Relaxed crystal structures

ZrFeSn2 (Pbam), relaxed in r2SCAN:
{"group": "Pbam", "cell": {"a": 9.894, "b": 10.837, "c": 8.783}, "sites": [["Zr", "8i", 0.168, 0.9513, 0.2411], ["Zr", "4g", 0.3339, 0.1832, 0], ["Fe", "8i", 0.0811, 0.2648, 0.2454], ["Fe", "4f", 0, 0.5, 0.2436], ["Sn", "8i", 0.3252, 0.1817, 0.3323], ["Sn", "4g", 0.1338, 0.4049, 0], ["Sn", "4h", 0.1324, 0.41, 0.5], ["Sn", "4g", 0.0431, 0.1239, 0], ["Sn", "4h", 0.0358, 0.1291, 0.5]]}

ZrFeSn2 (Pmma), relaxed in r2SCAN:
{"group": "Pmma", "cell": {"a": 4.187, "b": 4.151, "c": 93.29}, "sites": [["Fe", "2e", 0.25, 0, 0.0074], ["Fe", "2f", 0.75, 0.5, 0.0074], ["Fe", "2f", 0.25, 0.5, 0.0221], ["Fe", "2e", 0.75, 0, 0.0222], ["Fe", "2e", 0.25, 0, 0.037], ["Fe", "2f", 0.75, 0.5, 0.037], ["Fe", "2f", 0.25, 0.5, 0.0521], ["Fe", "2e", 0.75, 0, 0.0518], ["Fe", "2e", 0.25, 0, 0.0657], ["Fe", "2f", 0.75, 0.5, 0.0655], ["Sn", "2e", 0.75, 0, 0.0835], ["Zr", "2f", 0.25, 0.5, 0.0904], ["Sn", "2e", 0.25, 0, 0.1156], ["Sn", "2f", 0.75, 0.5, 0.1156], ["Zr", "2e", 0.75, 0, 0.1407], ["Sn", "2f", 0.25, 0.5, 0.147], ["Sn", "2f", 0.75, 0.5, 0.1693], ["Zr", "2e", 0.25, 0, 0.1762], ["Sn", "2f", 0.25, 0.5, 0.201], ["Sn", "2e", 0.75, 0, 0.201], ["Zr", "2f", 0.75, 0.5, 0.226], ["Sn", "2e", 0.25, 0, 0.2326], ["Sn", "2e", 0.75, 0, 0.2549], ["Zr", "2f", 0.25, 0.5, 0.2616], ["Sn", "2e", 0.25, 0, 0.2865], ["Sn", "2f", 0.75, 0.5, 0.2865], ["Zr", "2e", 0.75, 0, 0.3114], ["Sn", "2f", 0.25, 0.5, 0.3181], ["Sn", "2f", 0.75, 0.5, 0.3403], ["Zr", "2e", 0.25, 0, 0.347], ["Sn", "2f", 0.25, 0.5, 0.3719], ["Sn", "2e", 0.75, 0, 0.3719], ["Zr", "2f", 0.75, 0.5, 0.3968], ["Sn", "2e", 0.25, 0, 0.4035], ["Sn", "2e", 0.75, 0, 0.4257], ["Zr", "2f", 0.25, 0.5, 0.4324], ["Sn", "2e", 0.25, 0, 0.4573], ["Sn", "2f", 0.75, 0.5, 0.4573], ["Zr", "2e", 0.75, 0, 0.4822], ["Sn", "2f", 0.25, 0.5, 0.4889]]}

ZrSn2 (Cmcm), relaxed in r2SCAN:
{"group": "Cmcm", "cell": {"a": 4.149, "b": 15.947, "c": 4.194}, "sites": [["Zr", "4c", 0, 0.1043, 0.25], ["Sn", "4c", 0, 0.7499, 0.25], ["Sn", "4c", 0, 0.4349, 0.25]]}

ZrFeSn2 (Cmmm), relaxed in r2SCAN:
{"group": "Cmmm", "cell": {"a": 5.371, "b": 9.417, "c": 9.463}, "sites": [["Fe", "2b", 0.5, 0, 0], ["Fe", "4e", 0.25, 0.25, 0], ["Zr", "4k", 0, 0, 0.1757], ["Sn", "8n", 0, 0.3364, 0.2315], ["Zr", "2c", 0.5, 0, 0.5], ["Sn", "4j", 0, 0.1567, 0.5]]}

ZrFeSn2 (Cmcm), relaxed in r2SCAN:
{"group": "Cmcm", "cell": {"a": 3.831, "b": 10.667, "c": 7.711}, "sites": [["Zr", "4c", 0, 0.0637, 0.25], ["Fe", "4c", 0, 0.7612, 0.25], ["Sn", "8f", 0, 0.3652, 0.0491]]}

ZrFeSn2 (Pmmn), relaxed in r2SCAN:
{"group": "Pmmn", "origin": 2, "cell": {"a": 4.177, "b": 4.135, "c": 93.69}, "sites": [["Fe", "2a", 0.25, 0.25, -0.0001], ["Fe", "2b", 0.25, 0.75, 0.0148], ["Fe", "2b", 0.75, 0.25, 0.0147], ["Fe", "2a", 0.25, 0.25, 0.0295], ["Fe", "2a", 0.75, 0.75, 0.0295], ["Fe", "2b", 0.25, 0.75, 0.0443], ["Fe", "2b", 0.75, 0.25, 0.0443], ["Fe", "2a", 0.25, 0.25, 0.0593], ["Fe", "2a", 0.75, 0.75, 0.0586], ["Fe", "2b", 0.25, 0.75, 0.0747], ["Sn", "2b", 0.75, 0.25, 0.0765], ["Zr", "2a", 0.25, 0.25, 0.1001], ["Sn", "2a", 0.75, 0.75, 0.103], ["Sn", "2b", 0.25, 0.75, 0.1265], ["Zr", "2b", 0.75, 0.25, 0.1341], ["Sn", "2a", 0.25, 0.25, 0.1586], ["Sn", "2a", 0.75, 0.75, 0.1588], ["Zr", "2b", 0.25, 0.75, 0.1838], ["Sn", "2b", 0.75, 0.25, 0.1902], ["Sn", "2a", 0.25, 0.25, 0.2124], ["Zr", "2a", 0.75, 0.75, 0.2194], ["Sn", "2b", 0.25, 0.75, 0.2442], ["Sn", "2b", 0.75, 0.25, 0.2441], ["Zr", "2a", 0.25, 0.25, 0.269], ["Sn", "2a", 0.75, 0.75, 0.2757], ["Sn", "2b", 0.25, 0.75, 0.2979], ["Zr", "2b", 0.75, 0.25, 0.3047], ["Sn", "2a", 0.25, 0.25, 0.3295], ["Sn", "2a", 0.75, 0.75, 0.3295], ["Zr", "2b", 0.25, 0.75, 0.3543], ["Sn", "2b", 0.75, 0.25, 0.361], ["Sn", "2a", 0.25, 0.25, 0.3832], ["Zr", "2a", 0.75, 0.75, 0.3899], ["Sn", "2b", 0.25, 0.75, 0.4148], ["Sn", "2b", 0.75, 0.25, 0.4147], ["Zr", "2a", 0.25, 0.25, 0.4396], ["Sn", "2a", 0.75, 0.75, 0.4463], ["Sn", "2b", 0.25, 0.75, 0.4684], ["Zr", "2b", 0.75, 0.25, 0.4752], ["Sn", "2a", 0.25, 0.25, 0.5]]}

ZrFeSn2 (P-4m2), relaxed in r2SCAN:
{"group": "P-4m2", "cell": {"a": 4.184, "c": 27.784}, "sites": [["Zr", "2e", 0, 0, 0.129], ["Zr", "2f", 0.5, 0.5, 0.298], ["Zr", "2g", 0, 0.5, 0.4165], ["Fe", "1a", 0, 0, 0], ["Fe", "1b", 0.5, 0.5, 0], ["Fe", "2g", 0, 0.5, 0.0468], ["Fe", "2g", 0, 0.5, 0.9532], ["Sn", "1c", 0.5, 0.5, 0.5], ["Sn", "1d", 0, 0, 0.5], ["Sn", "2e", 0, 0, 0.3189], ["Sn", "2f", 0.5, 0.5, 0.1063], ["Sn", "2g", 0, 0.5, 0.2137], ["Sn", "2g", 0, 0.5, 0.6059], ["Sn", "2g", 0, 0.5, 0.7863]]}
